Relaxed structures from a DFT study of the aqueous cleavage of the Si-Cl bond of Si(OSiH3)3-Cl (a cluster model of SiO2 with leftover Cl) by water (helped by HF); 3 further explicit waters

They can include metastable forms and fragments. Learned potentials proposed many of the starting structures.

The reactants' complex (1 Cl, 1 F, 18 H, 7 O and 4 Si atoms, singlet), relaxed in B3LYP-D4 in a continuum of water:
31
pbc="F F F"
Si -2.914 0.848 -1.419
O -1.47 0.95 -0.619
Si -0.403 1.6 0.38
O 1.037 1.779 -0.321
Si 1.917 2.494 -1.534
O -0.258 0.665 1.691
Si 0.539 0.534 3.151
Cl -1.075 3.466 0.968
O 0.507 -1.232 -2.374
F -1.77 -2.265 -1.256
O -1.424 -2.017 1.102
O 1.072 -2.797 1.547
O 2.265 -1.171 -0.274
H -3.825 -0.042 -0.668
H -3.499 2.207 -1.506
H -2.656 0.32 -2.774
H 1.448 1.973 -2.839
H 1.729 3.961 -1.471
H 3.334 2.137 -1.312
H 1.975 0.289 2.895
H -0.071 -0.601 3.871
H 0.361 1.794 3.907
H 0.295 -0.354 -2.727
H 1.635 -1.147 -1.038
H -0.343 -1.573 -2.021
H -1.632 -2.149 -0.232
H -1.347 -1.067 1.308
H -0.508 -2.381 1.29
H 1.556 -2.235 0.885
H 1.274 -3.713 1.303
H 2.248 -0.272 0.088

The products' complex (1 Cl, 1 F, 18 H, 7 O and 4 Si atoms, singlet), relaxed in B3LYP-D4 in a continuum of water:
31
pbc="F F F"
Si -1.292 0.457 2.79
O -0.602 1.127 1.448
Si -0.259 1.072 -0.126
O -0.215 2.563 -0.736
Si -0.381 4.198 -0.579
O -1.392 0.213 -0.939
Si -2.718 0.55 -1.898
Cl 1.85 -1.656 -2.508
O 3.628 -2.582 -0.113
F 0.021 -2.935 1.432
O 1.184 0.318 -0.273
O -0.633 -2.524 -0.815
O 2.082 -1.404 1.494
H -1.885 1.551 3.591
H -0.247 -0.238 3.575
H -2.343 -0.503 2.378
H -0.58 4.541 0.849
H 0.847 4.843 -1.094
H -1.554 4.629 -1.373
H -2.262 1.132 -3.179
H -3.6 1.505 -1.189
H -3.409 -0.736 -2.123
H 3.183 -2.335 -0.963
H 4.517 -2.195 -0.162
H -0.278 -2.761 0.422
H 1.749 -0.65 0.911
H 1.405 -0.211 -1.089
H 0.178 -2.396 -1.374
H -1.069 -1.645 -0.833
H 2.781 -1.903 0.895
H 1.297 -2.026 1.584

An intermediate (1 Cl, 1 F, 18 H, 7 O and 4 Si atoms, singlet), relaxed in B3LYP-D4 in a continuum of water:
31
pbc="F F F"
Si -0.411 -2.721 -1.431
O -0.374 -1.227 -0.698
Si -0.095 0.33 -1.171
O -1.193 1.478 -0.805
Si -2.64 2.125 -1.26
O 1.297 0.653 -1.956
Si 2.704 1.5 -1.799
Cl -1.145 -0.079 -3.225
O 0.724 0.704 0.464
F 0.594 -2.471 3.009
O 2.317 -1.128 1.355
O -0.959 1.287 2.455
O -1.297 -1.408 1.971
H -1.758 -3.02 -1.962
H 0.607 -2.802 -2.5
H -0.086 -3.688 -0.356
H -2.514 2.88 -2.527
H -3.677 1.076 -1.388
H -3.024 3.059 -0.174
H 3.606 0.834 -0.83
H 2.425 2.884 -1.348
H 3.346 1.529 -3.133
H 0.121 0.991 1.206
H 1.36 0 0.834
H -0.236 -2.022 2.587
H 3.081 -0.776 1.837
H 1.814 -1.66 2.01
H -1.662 1.925 2.251
H -0.579 1.578 3.3
H -1.302 -0.465 2.26
H -1.043 -1.362 1.023
